Relaxed structures from a DFT study of H at the (20-21)[1-210] symmetric tilt grain boundary in hcp Ru

They can include metastable forms and reference structures, such as a clean host or a free molecule. Learned potentials proposed many of the starting structures, and made any amorphous part.

A periodic cell (HRu132), relaxed in r2SCAN with the first 18 atoms held:
133
Lattice="8.1123 0 0 -4.0562 8.8405 0 0 0 25.0707" pbc="T T T"
Ru 1.352 1.648 0
Ru 4.056 1.648 0
Ru 6.76 1.648 0
Ru -1.352 8.221 0
Ru 1.352 8.221 0
Ru 4.056 8.221 0
Ru -1.352 4.112 1.175
Ru 1.352 4.112 1.175
Ru 4.056 4.112 1.175
Ru -2.704 6.351 1.331
Ru 0 6.351 1.331
Ru 2.704 6.351 1.331
Ru -2.704 6.351 23.74
Ru 0 6.351 23.74
Ru 2.704 6.351 23.74
Ru -1.352 4.112 23.895
Ru 1.352 4.112 23.895
Ru 4.056 4.112 23.895
Ru 1.349 0.002 2.204
Ru 4.053 0.002 2.204
Ru 6.757 0.002 2.204
Ru 0 2.247 2.365
Ru 2.704 2.246 2.365
Ru 5.408 2.246 2.365
Ru -0.001 4.712 3.387
Ru 2.703 4.712 3.386
Ru 5.407 4.712 3.386
Ru -1.353 6.992 3.517
Ru 1.351 6.992 3.517
Ru 4.055 6.992 3.517
Ru -0.003 0.612 4.479
Ru 2.701 0.612 4.479
Ru 5.405 0.612 4.479
Ru 1.352 2.862 4.658
Ru 4.056 2.862 4.657
Ru 6.76 2.862 4.658
Ru -1.356 5.35 5.614
Ru 1.348 5.35 5.614
Ru 4.052 5.35 5.613
Ru -2.704 7.609 5.801
Ru 0.001 7.609 5.801
Ru 2.705 7.609 5.801
Ru 1.348 1.228 6.727
Ru 4.052 1.228 6.724
Ru 6.757 1.228 6.727
Ru 0.001 3.486 6.916
Ru 2.706 3.486 6.914
Ru 5.409 3.485 6.914
Ru -2.708 5.974 7.87
Ru -0.003 5.975 7.87
Ru 2.702 5.974 7.87
Ru -1.352 8.226 8.046
Ru 1.352 8.226 8.046
Ru 4.056 8.226 8.049
Ru -0.003 1.843 9.012
Ru 2.702 1.844 9.011
Ru 5.404 1.844 9.011
Ru -1.356 4.125 9.144
Ru 1.353 4.125 9.144
Ru 4.054 4.125 9.143
Ru -1.358 6.592 10.158
Ru 1.353 6.592 10.158
Ru 4.053 6.59 10.165
Ru -2.702 8.83 10.325
Ru 0 8.834 10.326
Ru 2.701 8.83 10.325
Ru 1.361 2.475 11.193
Ru 4.051 2.484 11.204
Ru 6.74 2.475 11.193
Ru -0.002 4.749 11.335
Ru 2.706 4.728 11.357
Ru 5.404 4.728 11.357
Ru -0.002 0.598 12.536
Ru 2.707 0.605 12.536
Ru 5.402 0.605 12.536
H 0 3.154 12.534
Ru -2.708 7.187 12.535
Ru -0.005 7.175 12.534
Ru 2.699 7.188 12.534
Ru 2.706 4.729 13.714
Ru 5.404 4.729 13.714
Ru -0.001 4.75 13.737
Ru 1.362 2.474 13.877
Ru 4.052 2.484 13.866
Ru 6.742 2.475 13.877
Ru -2.703 8.83 14.746
Ru -0.001 8.834 14.744
Ru 2.701 8.83 14.745
Ru -1.357 6.592 14.914
Ru 1.354 6.592 14.914
Ru 4.054 6.591 14.907
Ru -1.356 4.125 15.927
Ru 1.353 4.125 15.927
Ru 4.055 4.125 15.928
Ru -0.002 1.842 16.058
Ru 2.703 1.843 16.059
Ru 5.405 1.843 16.059
Ru -1.353 8.226 17.025
Ru 1.351 8.226 17.025
Ru 4.055 8.227 17.023
Ru -2.708 5.975 17.201
Ru -0.003 5.976 17.201
Ru 2.702 5.975 17.201
Ru 0 3.486 18.155
Ru 2.705 3.486 18.157
Ru 5.408 3.485 18.157
Ru 1.349 1.228 18.344
Ru 4.053 1.227 18.346
Ru 6.757 1.228 18.344
Ru -2.704 7.609 19.27
Ru 0.001 7.609 19.27
Ru 2.704 7.609 19.27
Ru -1.355 5.349 19.456
Ru 1.349 5.349 19.456
Ru 4.053 5.35 19.457
Ru 1.352 2.861 20.413
Ru 4.056 2.862 20.414
Ru 6.76 2.861 20.413
Ru -0.001 0.612 20.591
Ru 2.703 0.612 20.592
Ru 5.407 0.612 20.591
Ru -1.353 6.992 21.554
Ru 1.351 6.992 21.554
Ru 4.055 6.993 21.554
Ru -0.001 4.713 21.683
Ru 2.703 4.713 21.684
Ru 5.407 4.713 21.684
Ru -0.001 2.247 22.705
Ru 2.703 2.246 22.705
Ru 5.407 2.246 22.705
Ru 1.35 0.003 22.867
Ru 4.054 0.002 22.867
Ru 6.758 0.002 22.867

A periodic cell (HRu132), relaxed in r2SCAN with the first 18 atoms held:
133
Lattice="8.1123 0 0 -4.0562 8.8405 0 0 0 25.0707" pbc="T T T"
Ru 1.352 1.648 0
Ru 4.056 1.648 0
Ru 6.76 1.648 0
Ru -1.352 8.221 0
Ru 1.352 8.221 0
Ru 4.056 8.221 0
Ru -1.352 4.112 1.175
Ru 1.352 4.112 1.175
Ru 4.056 4.112 1.175
Ru -2.704 6.351 1.331
Ru 0 6.351 1.331
Ru 2.704 6.351 1.331
Ru -2.704 6.351 23.74
Ru 0 6.351 23.74
Ru 2.704 6.351 23.74
Ru -1.352 4.112 23.895
Ru 1.352 4.112 23.895
Ru 4.056 4.112 23.895
Ru 1.349 0.002 2.204
Ru 4.053 0.002 2.204
Ru 6.757 0.002 2.204
Ru 0 2.246 2.365
Ru 2.704 2.246 2.365
Ru 5.408 2.246 2.365
Ru -0.001 4.711 3.386
Ru 2.702 4.711 3.386
Ru 5.407 4.711 3.386
Ru -1.353 6.991 3.516
Ru 1.351 6.991 3.518
Ru 4.055 6.991 3.517
Ru -0.003 0.61 4.479
Ru 2.701 0.61 4.479
Ru 5.405 0.61 4.479
Ru 1.352 2.86 4.658
Ru 4.056 2.86 4.657
Ru 6.76 2.86 4.657
Ru -1.358 5.348 5.61
Ru 1.348 5.348 5.613
Ru 4.053 5.348 5.611
Ru -2.704 7.606 5.799
Ru -0.001 7.607 5.802
Ru 2.705 7.607 5.802
Ru 1.348 1.225 6.728
Ru 4.052 1.226 6.726
Ru 6.757 1.227 6.726
Ru 0.001 3.485 6.915
Ru 2.705 3.485 6.915
Ru 5.409 3.485 6.915
Ru -2.707 5.973 7.87
Ru -0.002 5.972 7.872
Ru 2.7 5.972 7.872
Ru -1.352 8.225 8.049
Ru 1.352 8.228 8.04
Ru 4.056 8.224 8.049
Ru -0.003 1.842 9.012
Ru 2.701 1.842 9.012
Ru 5.405 1.847 9.009
Ru -1.355 4.12 9.143
Ru 1.351 4.112 9.142
Ru 4.056 4.12 9.144
Ru 1.349 6.557 10.125
Ru -1.364 6.581 10.16
Ru 4.063 6.58 10.16
Ru 4.037 0.005 10.313
Ru 6.778 0.004 10.313
Ru -2.705 8.829 10.328
Ru 1.347 2.483 11.204
Ru 4.047 2.486 11.206
Ru 6.758 2.486 11.205
Ru -0.005 4.718 11.361
Ru 2.706 4.718 11.361
Ru 5.407 4.718 11.364
H 1.345 7.875 11.479
Ru 0.011 0.618 12.54
Ru 2.689 0.618 12.54
Ru -2.709 7.186 12.53
Ru 5.406 0.641 12.558
Ru -0.043 7.169 12.575
Ru 2.737 7.17 12.573
Ru -0.002 4.724 13.721
Ru 2.704 4.724 13.721
Ru 5.407 4.726 13.717
Ru 1.348 2.487 13.868
Ru 4.049 2.487 13.869
Ru 6.76 2.487 13.869
Ru -2.705 8.839 14.748
Ru 4.051 0.002 14.752
Ru 6.764 0.002 14.752
Ru -1.352 6.594 14.913
Ru 1.35 6.592 14.907
Ru 4.053 6.593 14.913
Ru -1.354 4.127 15.93
Ru 1.351 4.128 15.929
Ru 4.055 4.126 15.93
Ru -0.001 1.848 16.061
Ru 2.701 1.847 16.061
Ru 5.406 1.847 16.059
Ru -1.354 8.226 17.025
Ru 1.351 8.227 17.022
Ru 4.055 8.226 17.025
Ru -2.707 5.976 17.206
Ru -0.004 5.977 17.202
Ru 2.702 5.977 17.202
Ru 0 3.488 18.157
Ru 2.704 3.488 18.157
Ru 5.409 3.487 18.157
Ru 1.349 1.229 18.344
Ru 4.053 1.229 18.343
Ru 6.757 1.229 18.343
Ru -2.704 7.612 19.272
Ru 0.001 7.611 19.271
Ru 2.704 7.611 19.271
Ru -1.355 5.352 19.458
Ru 1.349 5.352 19.458
Ru 4.053 5.352 19.458
Ru 1.352 2.863 20.413
Ru 4.056 2.863 20.413
Ru 6.76 2.863 20.413
Ru -0.002 0.613 20.592
Ru 2.703 0.613 20.592
Ru 5.407 0.613 20.592
Ru -1.353 6.994 21.555
Ru 1.351 6.994 21.555
Ru 4.055 6.994 21.555
Ru -0.001 4.713 21.684
Ru 2.703 4.713 21.684
Ru 5.407 4.713 21.684
Ru -0.001 2.247 22.705
Ru 2.703 2.247 22.705
Ru 5.407 2.247 22.705
Ru 1.35 0.003 22.867
Ru 4.054 0.003 22.867
Ru 6.758 0.003 22.867

A periodic cell (HRu132), relaxed in r2SCAN with the first 18 atoms held:
133
Lattice="8.1123 0 0 -4.0562 8.8405 0 0 0 25.0707" pbc="T T T"
Ru 1.352 1.648 0
Ru 4.056 1.648 0
Ru 6.76 1.648 0
Ru -1.352 8.221 0
Ru 1.352 8.221 0
Ru 4.056 8.221 0
Ru -1.352 4.112 1.175
Ru 1.352 4.112 1.175
Ru 4.056 4.112 1.175
Ru -2.704 6.351 1.331
Ru 0 6.351 1.331
Ru 2.704 6.351 1.331
Ru -2.704 6.351 23.74
Ru 0 6.351 23.74
Ru 2.704 6.351 23.74
Ru -1.352 4.112 23.895
Ru 1.352 4.112 23.895
Ru 4.056 4.112 23.895
Ru 1.349 0.002 2.204
Ru 4.053 0.001 2.204
Ru 6.757 0.001 2.204
Ru 0 2.246 2.365
Ru 2.704 2.246 2.365
Ru 5.408 2.246 2.365
Ru -0.001 4.711 3.387
Ru 2.703 4.711 3.387
Ru 5.407 4.711 3.386
Ru -1.353 6.99 3.517
Ru 1.351 6.99 3.518
Ru 4.056 6.99 3.517
Ru -0.003 0.609 4.479
Ru 2.701 0.609 4.48
Ru 5.405 0.609 4.479
Ru 1.352 2.86 4.658
Ru 4.056 2.859 4.657
Ru 6.76 2.859 4.657
Ru -1.357 5.347 5.612
Ru 1.348 5.348 5.614
Ru 4.053 5.347 5.612
Ru -2.704 7.606 5.802
Ru 0 7.606 5.802
Ru 2.705 7.606 5.802
Ru 1.348 1.225 6.728
Ru 4.052 1.224 6.727
Ru 6.757 1.224 6.727
Ru 0.001 3.484 6.915
Ru 2.705 3.484 6.915
Ru 5.409 3.484 6.914
Ru -2.707 5.972 7.871
Ru -0.002 5.971 7.874
Ru 2.7 5.971 7.874
Ru -1.353 8.223 8.05
Ru 1.352 8.226 8.045
Ru 4.057 8.223 8.05
Ru -0.004 1.839 9.012
Ru 2.701 1.838 9.012
Ru 5.405 1.84 9.011
Ru -1.357 4.117 9.141
Ru 1.35 4.113 9.142
Ru 4.057 4.118 9.141
Ru 1.349 6.59 10.129
Ru -1.364 6.582 10.161
Ru 4.062 6.582 10.161
Ru -2.705 8.83 10.326
Ru -0.003 8.83 10.327
Ru 2.706 8.83 10.327
Ru 1.346 2.477 11.199
Ru 4.053 2.478 11.203
Ru 6.752 2.478 11.203
Ru -0.019 4.701 11.358
Ru 2.72 4.701 11.358
Ru 5.406 4.718 11.358
H 1.348 6.12 11.974
Ru 0.005 0.622 12.537
Ru 2.695 0.622 12.537
Ru 5.406 0.611 12.54
Ru -2.709 7.189 12.531
Ru -0.039 7.197 12.567
Ru 2.734 7.197 12.567
Ru -0.008 4.721 13.73
Ru 2.71 4.721 13.73
Ru 5.407 4.727 13.713
Ru 1.348 2.485 13.867
Ru 4.054 2.485 13.865
Ru 6.755 2.485 13.865
Ru 1.351 0 14.747
Ru 4.053 -0.001 14.75
Ru 6.761 -0.001 14.75
Ru -1.357 6.595 14.911
Ru 1.35 6.594 14.914
Ru 4.057 6.595 14.911
Ru -1.354 4.128 15.925
Ru 1.351 4.125 15.929
Ru 4.055 4.128 15.925
Ru -0.002 1.847 16.058
Ru 2.702 1.847 16.058
Ru 5.406 1.849 16.059
Ru -1.354 8.228 17.023
Ru 1.351 8.227 17.02
Ru 4.055 8.228 17.023
Ru -2.707 5.976 17.204
Ru -0.004 5.977 17.2
Ru 2.702 5.977 17.201
Ru 0 3.488 18.157
Ru 2.705 3.488 18.157
Ru 5.409 3.487 18.158
Ru 1.349 1.23 18.343
Ru 4.053 1.229 18.343
Ru 6.757 1.229 18.342
Ru -2.704 7.612 19.271
Ru 0 7.611 19.27
Ru 2.704 7.611 19.27
Ru -1.355 5.352 19.457
Ru 1.349 5.352 19.457
Ru 4.053 5.352 19.457
Ru 1.352 2.863 20.412
Ru 4.056 2.862 20.413
Ru 6.76 2.862 20.413
Ru -0.002 0.613 20.591
Ru 2.703 0.613 20.591
Ru 5.407 0.612 20.591
Ru -1.353 6.994 21.554
Ru 1.351 6.994 21.554
Ru 4.055 6.994 21.554
Ru -0.001 4.713 21.683
Ru 2.703 4.713 21.683
Ru 5.407 4.713 21.684
Ru -0.001 2.247 22.705
Ru 2.703 2.247 22.704
Ru 5.407 2.247 22.705
Ru 1.35 0.003 22.867
Ru 4.054 0.003 22.867
Ru 6.758 0.003 22.867

A periodic cell (HRu132), relaxed in r2SCAN with the first 18 atoms held:
133
Lattice="8.1123 0 0 -4.0562 8.8405 0 0 0 25.0707" pbc="T T T"
Ru 1.352 1.648 0
Ru 4.056 1.648 0
Ru 6.76 1.648 0
Ru -1.352 8.221 0
Ru 1.352 8.221 0
Ru 4.056 8.221 0
Ru -1.352 4.112 1.175
Ru 1.352 4.112 1.175
Ru 4.056 4.112 1.175
Ru -2.704 6.351 1.331
Ru 0 6.351 1.331
Ru 2.704 6.351 1.331
Ru -2.704 6.351 23.74
Ru 0 6.351 23.74
Ru 2.704 6.351 23.74
Ru -1.352 4.112 23.895
Ru 1.352 4.112 23.895
Ru 4.056 4.112 23.895
Ru 1.349 0.002 2.204
Ru 4.053 0.003 2.204
Ru 6.757 0.003 2.204
Ru 0 2.247 2.365
Ru 2.704 2.247 2.365
Ru 5.408 2.247 2.365
Ru -0.001 4.713 3.386
Ru 2.703 4.712 3.386
Ru 5.407 4.712 3.387
Ru -1.353 6.992 3.517
Ru 1.351 6.992 3.517
Ru 4.055 6.992 3.517
Ru -0.003 0.612 4.479
Ru 2.701 0.612 4.479
Ru 5.405 0.612 4.479
Ru 1.352 2.863 4.657
Ru 4.056 2.862 4.658
Ru 6.76 2.862 4.658
Ru -1.356 5.35 5.614
Ru 1.348 5.351 5.613
Ru 4.052 5.351 5.614
Ru -2.704 7.61 5.801
Ru 0 7.61 5.801
Ru 2.704 7.61 5.801
Ru 1.348 1.228 6.724
Ru 4.052 1.229 6.727
Ru 6.756 1.229 6.727
Ru 0.002 3.486 6.914
Ru 2.704 3.486 6.914
Ru 5.409 3.487 6.916
Ru -2.708 5.976 7.87
Ru -0.002 5.976 7.87
Ru 2.7 5.976 7.87
Ru -1.352 8.227 8.046
Ru 1.352 8.228 8.049
Ru 4.056 8.227 8.046
Ru -0.002 1.845 9.011
Ru 2.7 1.845 9.011
Ru 5.405 1.844 9.012
Ru -1.351 4.127 9.144
Ru 1.35 4.127 9.143
Ru 4.052 4.127 9.144
Ru -1.351 6.593 10.158
Ru 1.349 6.592 10.165
Ru 4.05 6.593 10.158
Ru -2.705 8.835 10.326
Ru -0.003 8.832 10.325
Ru 2.706 8.832 10.325
Ru 1.346 2.486 11.204
Ru 4.037 2.476 11.193
Ru 6.769 2.476 11.193
Ru 5.407 4.751 11.335
Ru 0.002 4.729 11.357
Ru 2.7 4.729 11.358
Ru 0.003 0.607 12.536
Ru 2.698 0.607 12.536
Ru 5.407 0.6 12.536
H 5.407 3.152 12.536
Ru -2.709 7.176 12.534
Ru -0.005 7.189 12.534
Ru 2.7 7.189 12.534
Ru 0.002 4.731 13.714
Ru 2.7 4.731 13.714
Ru 5.407 4.752 13.737
Ru 1.349 2.486 13.866
Ru 4.038 2.477 13.877
Ru 6.771 2.476 13.877
Ru -2.704 8.835 14.744
Ru -0.003 8.832 14.745
Ru 2.706 8.832 14.745
Ru -1.35 6.594 14.914
Ru 1.351 6.593 14.906
Ru 4.051 6.594 14.914
Ru -1.35 4.127 15.927
Ru 1.351 4.127 15.928
Ru 4.053 4.127 15.927
Ru -0.001 1.845 16.059
Ru 2.702 1.845 16.059
Ru 5.407 1.844 16.058
Ru -1.353 8.228 17.025
Ru 1.351 8.228 17.023
Ru 4.055 8.228 17.025
Ru -2.706 5.977 17.201
Ru -0.001 5.977 17.2
Ru 2.701 5.977 17.201
Ru 0.002 3.487 18.157
Ru 2.704 3.487 18.157
Ru 5.409 3.487 18.155
Ru 1.349 1.229 18.346
Ru 4.054 1.229 18.344
Ru 6.757 1.229 18.344
Ru -2.703 7.611 19.27
Ru 0.001 7.611 19.27
Ru 2.705 7.611 19.27
Ru -1.355 5.351 19.456
Ru 1.349 5.351 19.457
Ru 4.054 5.351 19.456
Ru 1.352 2.863 20.414
Ru 4.057 2.863 20.413
Ru 6.76 2.863 20.413
Ru -0.001 0.613 20.592
Ru 2.703 0.613 20.591
Ru 5.407 0.613 20.591
Ru -1.353 6.993 21.554
Ru 1.351 6.994 21.554
Ru 4.055 6.993 21.554
Ru -0.001 4.713 21.684
Ru 2.703 4.713 21.684
Ru 5.407 4.713 21.683
Ru -0.001 2.247 22.705
Ru 2.703 2.247 22.705
Ru 5.407 2.247 22.705
Ru 1.35 0.003 22.867
Ru 4.054 0.003 22.867
Ru 6.758 0.003 22.867

A periodic cell (HRu132), relaxed in r2SCAN with the first 18 atoms held:
133
Lattice="8.1123 0 0 -4.0562 8.8405 0 0 0 25.0707" pbc="T T T"
Ru 1.352 1.648 0
Ru 4.056 1.648 0
Ru 6.76 1.648 0
Ru -1.352 8.221 0
Ru 1.352 8.221 0
Ru 4.056 8.221 0
Ru -1.352 4.112 1.175
Ru 1.352 4.112 1.175
Ru 4.056 4.112 1.175
Ru -2.704 6.351 1.331
Ru 0 6.351 1.331
Ru 2.704 6.351 1.331
Ru -2.704 6.351 23.74
Ru 0 6.351 23.74
Ru 2.704 6.351 23.74
Ru -1.352 4.112 23.895
Ru 1.352 4.112 23.895
Ru 4.056 4.112 23.895
Ru 1.349 0.002 2.204
Ru 4.053 0.002 2.204
Ru 6.757 0.002 2.204
Ru 0 2.246 2.365
Ru 2.704 2.246 2.365
Ru 5.408 2.246 2.365
Ru -0.001 4.712 3.386
Ru 2.703 4.712 3.386
Ru 5.407 4.712 3.386
Ru -1.353 6.992 3.517
Ru 1.351 6.992 3.517
Ru 4.056 6.992 3.517
Ru -0.003 0.611 4.479
Ru 2.701 0.612 4.478
Ru 5.405 0.611 4.478
Ru 1.352 2.861 4.658
Ru 4.056 2.862 4.657
Ru 6.76 2.862 4.657
Ru -1.356 5.349 5.613
Ru 1.348 5.349 5.614
Ru 4.052 5.349 5.613
Ru -2.704 7.609 5.801
Ru 0 7.609 5.801
Ru 2.705 7.609 5.801
Ru 1.348 1.228 6.727
Ru 4.053 1.227 6.724
Ru 6.755 1.227 6.724
Ru 0 3.485 6.914
Ru 2.706 3.485 6.914
Ru 5.409 3.484 6.911
Ru -2.707 5.975 7.869
Ru -0.004 5.974 7.869
Ru 2.701 5.974 7.869
Ru -1.352 8.227 8.047
Ru 1.352 8.225 8.046
Ru 4.056 8.227 8.047
Ru -0.005 1.843 9.011
Ru 2.703 1.843 9.011
Ru 5.405 1.844 9.011
Ru -1.356 4.124 9.142
Ru 1.35 4.126 9.142
Ru 4.056 4.124 9.142
Ru -1.356 6.59 10.16
Ru 1.349 6.597 10.155
Ru 4.055 6.59 10.16
Ru -2.705 8.828 10.326
Ru -0.001 8.833 10.326
Ru 2.704 8.833 10.326
Ru 1.347 2.464 11.184
Ru 4.057 2.482 11.2
Ru 6.749 2.482 11.2
Ru -0.016 4.74 11.337
Ru 2.717 4.74 11.337
Ru 5.407 4.723 11.358
Ru -0.005 0.609 12.536
Ru 2.706 0.609 12.536
Ru 5.406 0.61 12.536
H 1.35 3.802 12.533
Ru -2.709 7.189 12.534
Ru -0.007 7.183 12.535
Ru 2.702 7.183 12.535
Ru -0.015 4.742 13.735
Ru 2.717 4.742 13.735
Ru 5.407 4.725 13.714
Ru 1.348 2.464 13.887
Ru 4.058 2.483 13.87
Ru 6.75 2.483 13.87
Ru -2.705 8.828 14.744
Ru -0.001 8.834 14.744
Ru 2.704 8.834 14.744
Ru -1.355 6.591 14.912
Ru 1.35 6.598 14.917
Ru 4.056 6.591 14.912
Ru -1.356 4.123 15.929
Ru 1.351 4.125 15.929
Ru 4.057 4.124 15.929
Ru -0.004 1.843 16.059
Ru 2.704 1.843 16.059
Ru 5.406 1.844 16.059
Ru -1.353 8.227 17.024
Ru 1.351 8.226 17.025
Ru 4.055 8.227 17.024
Ru -2.707 5.975 17.201
Ru -0.003 5.975 17.201
Ru 2.702 5.975 17.201
Ru 0 3.486 18.157
Ru 2.705 3.486 18.157
Ru 5.409 3.485 18.16
Ru 1.349 1.228 18.344
Ru 4.054 1.227 18.346
Ru 6.756 1.227 18.346
Ru -2.704 7.609 19.27
Ru 0 7.609 19.27
Ru 2.705 7.609 19.27
Ru -1.355 5.35 19.457
Ru 1.349 5.35 19.457
Ru 4.053 5.35 19.457
Ru 1.352 2.861 20.413
Ru 4.056 2.861 20.414
Ru 6.76 2.862 20.414
Ru -0.001 0.612 20.592
Ru 2.703 0.611 20.592
Ru 5.407 0.611 20.592
Ru -1.353 6.992 21.555
Ru 1.351 6.993 21.554
Ru 4.055 6.993 21.554
Ru -0.001 4.712 21.684
Ru 2.703 4.713 21.684
Ru 5.407 4.713 21.684
Ru -0.001 2.247 22.705
Ru 2.703 2.247 22.705
Ru 5.407 2.246 22.705
Ru 1.35 0.003 22.867
Ru 4.054 0.003 22.867
Ru 6.758 0.002 22.867

A periodic cell (HRu132), relaxed in r2SCAN with the first 18 atoms held:
133
Lattice="8.1123 0 0 -4.0562 8.8405 0 0 0 25.0707" pbc="T T T"
Ru 1.352 1.648 0
Ru 4.056 1.648 0
Ru 6.76 1.648 0
Ru -1.352 8.221 0
Ru 1.352 8.221 0
Ru 4.056 8.221 0
Ru -1.352 4.112 1.175
Ru 1.352 4.112 1.175
Ru 4.056 4.112 1.175
Ru -2.704 6.351 1.331
Ru 0 6.351 1.331
Ru 2.704 6.351 1.331
Ru -2.704 6.351 23.74
Ru 0 6.351 23.74
Ru 2.704 6.351 23.74
Ru -1.352 4.112 23.895
Ru 1.352 4.112 23.895
Ru 4.056 4.112 23.895
Ru 1.349 0.002 2.204
Ru 4.053 0.002 2.205
Ru 6.757 0.002 2.204
Ru 0 2.247 2.366
Ru 2.704 2.246 2.365
Ru 5.408 2.246 2.365
Ru -0.001 4.712 3.386
Ru 2.704 4.711 3.385
Ru 5.406 4.711 3.385
Ru -1.354 6.992 3.518
Ru 1.352 6.992 3.518
Ru 4.056 6.991 3.515
Ru -0.003 0.61 4.479
Ru 2.701 0.612 4.478
Ru 5.405 0.612 4.478
Ru 1.352 2.862 4.659
Ru 4.056 2.862 4.658
Ru 6.76 2.862 4.659
Ru -1.356 5.35 5.615
Ru 1.348 5.35 5.615
Ru 4.052 5.35 5.614
Ru -2.705 7.609 5.803
Ru 0 7.61 5.795
Ru 2.705 7.609 5.803
Ru 1.345 1.23 6.726
Ru 4.052 1.231 6.724
Ru 6.759 1.231 6.727
Ru 0.001 3.48 6.916
Ru 2.705 3.485 6.919
Ru 5.409 3.485 6.919
Ru -0.003 5.943 7.848
Ru -2.715 5.969 7.872
Ru 2.709 5.969 7.872
Ru -1.377 8.241 8.033
Ru 1.376 8.24 8.033
Ru 4.056 8.224 8.054
Ru -0.003 1.844 9.016
Ru 2.697 1.848 9.018
Ru 5.409 1.848 9.018
Ru 1.355 4.119 9.15
Ru 4.054 4.122 9.15
H -0.004 7.399 9.118
Ru -1.358 4.119 9.15
Ru -1.382 6.57 10.198
Ru 1.376 6.57 10.197
Ru 4.054 6.585 10.176
Ru -2.713 8.835 10.337
Ru 2.712 8.835 10.337
Ru 4.056 0.021 10.358
Ru 1.345 2.481 11.209
Ru 4.051 2.484 11.207
Ru 6.756 2.481 11.209
Ru -0.002 4.713 11.376
Ru 2.704 4.714 11.374
Ru 5.405 4.713 11.374
Ru -0.001 0.614 12.543
Ru 2.701 0.614 12.543
Ru 5.408 0.614 12.543
Ru -2.71 7.188 12.537
Ru 2.701 7.188 12.538
Ru -0.004 7.188 12.555
Ru 0 4.725 13.723
Ru 2.704 4.726 13.722
Ru 5.407 4.726 13.722
Ru 1.349 2.484 13.87
Ru 4.053 2.485 13.87
Ru 6.756 2.484 13.87
Ru -2.706 8.834 14.748
Ru 0 8.834 14.748
Ru 2.705 8.834 14.748
Ru -1.353 6.592 14.911
Ru 1.349 6.592 14.911
Ru 4.054 6.59 14.912
Ru -1.353 4.123 15.93
Ru 1.351 4.123 15.93
Ru 4.055 4.122 15.93
Ru -0.002 1.844 16.059
Ru 2.702 1.844 16.06
Ru 5.407 1.844 16.059
Ru -1.353 8.225 17.023
Ru 1.351 8.226 17.023
Ru 4.055 8.225 17.024
Ru -2.707 5.975 17.201
Ru -0.002 5.975 17.2
Ru 2.702 5.975 17.201
Ru 0.001 3.486 18.157
Ru 2.705 3.486 18.158
Ru 5.409 3.486 18.158
Ru 1.349 1.228 18.344
Ru 4.053 1.227 18.343
Ru 6.757 1.228 18.344
Ru -2.704 7.61 19.27
Ru 0 7.61 19.27
Ru 2.704 7.61 19.27
Ru -1.355 5.35 19.457
Ru 1.349 5.35 19.457
Ru 4.053 5.35 19.457
Ru 1.352 2.862 20.413
Ru 4.056 2.862 20.413
Ru 6.76 2.861 20.413
Ru -0.001 0.612 20.591
Ru 2.703 0.612 20.591
Ru 5.407 0.612 20.591
Ru -1.353 6.993 21.554
Ru 1.351 6.993 21.554
Ru 4.055 6.993 21.554
Ru -0.001 4.713 21.684
Ru 2.703 4.713 21.683
Ru 5.407 4.713 21.684
Ru -0.001 2.246 22.705
Ru 2.703 2.246 22.705
Ru 5.407 2.246 22.705
Ru 1.35 0.002 22.867
Ru 4.054 0.003 22.867
Ru 6.758 0.002 22.867
